Relaxed structures: InP/In0.5Al0.3125Ga0.1875As on InP(110)

Each layer is strained to the substrate's lattice, and an alloy is one quasirandom cell.

A superlattice of the two layers (Al10As32Ga6In48P32), relaxed in r2SCAN:
128
Lattice="8.3226 0 0 0 11.77 0 0 0 33.2117" pbc="T T T"
P 6.24 4.287 0.919
P 2.081 4.361 1.047
In 4.179 5.803 1.026
In 8.306 11.749 1.045
In 8.303 5.798 1.065
P 2.086 10.302 1.074
P 6.236 10.267 1.067
In 4.176 11.751 1.061
P -0.001 1.43 3.131
P 4.163 1.438 3.141
In 2.079 2.895 3.128
In 6.245 2.898 3.075
P 4.167 7.29 3.099
P 8.318 7.29 3.13
In 2.081 8.766 3.11
In 6.243 8.766 3.123
P 2.082 4.367 5.208
P 6.243 4.363 5.17
In 0 5.835 5.217
In 4.164 5.836 5.194
P 2.083 10.238 5.193
P 6.242 10.243 5.201
In 0.001 11.713 5.2
In 4.162 11.715 5.208
P 0.001 1.419 7.277
P 4.163 1.416 7.292
In 2.083 2.889 7.284
In 6.242 2.891 7.26
P 0 7.308 7.293
P 4.164 7.304 7.278
In 2.084 8.777 7.278
In 6.242 8.779 7.287
P 2.083 4.359 9.366
P 6.243 4.356 9.352
In 0 5.828 9.366
In 4.164 5.83 9.357
P 6.243 10.249 9.369
P 2.083 10.253 9.354
In 0 11.723 9.36
In 4.165 11.724 9.384
P 0.001 1.425 11.44
In 6.243 2.897 11.446
P 0.002 7.295 11.448
P 4.163 7.299 11.44
In 2.083 8.77 11.421
In 6.244 8.77 11.443
P 4.164 1.422 11.476
In 2.083 2.894 11.452
P 2.088 4.356 13.541
P 6.239 4.364 13.536
In 0.004 5.834 13.538
In 4.161 5.834 13.527
P 2.084 10.249 13.489
P 6.243 10.25 13.518
In 0.002 11.713 13.513
In 4.163 11.715 13.561
P 8.321 1.432 15.575
In 2.1 2.867 15.611
In 6.23 2.868 15.598
P 0 7.343 15.593
P 4.164 7.309 15.604
In 2.096 8.798 15.573
In 6.229 8.801 15.608
P 4.172 1.363 15.697
As 2.185 10.415 17.644
Al 4.176 0.072 17.689
In 8.302 0.067 17.718
In 4.179 5.909 17.728
In 8.302 5.914 17.691
As 6.243 4.316 17.796
As 2.078 4.353 17.778
As 6.132 10.34 17.754
As 4.154 1.505 19.737
As 8.22 7.537 19.743
Al 2.111 2.948 19.776
Ga 6.205 2.933 19.826
In 2.116 8.94 19.797
Ga 6.205 8.943 19.779
As 0.001 1.622 19.854
As 4.266 7.421 19.882
As 2.188 4.462 21.702
As 6.237 10.472 21.714
Al 4.19 0.104 21.783
Al 8.285 0.112 21.789
Al 4.193 5.88 21.797
In 8.285 5.876 21.77
As 2.077 10.593 21.828
As 6.131 4.352 21.853
As 8.215 1.519 23.793
As 4.163 7.293 23.791
As 4.267 1.41 23.886
In 2.112 2.939 23.853
Ga 6.206 2.925 23.88
As 0.003 7.406 23.882
In 2.119 8.929 23.856
In 6.209 8.924 23.851
Al 4.193 0.09 25.983
In 8.287 0.093 26.004
As 6.238 4.249 25.973
In 4.193 5.883 26.005
In 8.282 5.887 25.999
As 2.189 10.464 25.972
As 2.075 4.354 26.064
As 6.129 10.354 26.062
As 4.155 1.517 28.012
As 8.216 7.536 28.034
As 0.003 1.624 28.149
Al 2.11 2.948 28.057
Ga 6.209 2.93 28.065
As 4.271 7.415 28.148
In 2.116 8.939 28.094
Ga 6.206 8.941 28.072
Al 4.192 0.108 30.046
As 2.187 4.472 29.973
As 6.239 10.47 30.008
Al 8.287 0.114 30.084
As 6.14 4.357 30.093
Al 4.197 5.885 30.07
In 8.287 5.88 30.056
As 2.079 10.584 30.144
As 4.263 1.474 32.092
As 8.22 1.509 32.103
In 2.097 2.965 32.132
Ga 6.224 2.957 32.148
As 4.163 7.291 32.07
In 6.224 8.902 32.136
As 0.004 7.369 32.189
In 2.104 8.907 32.171
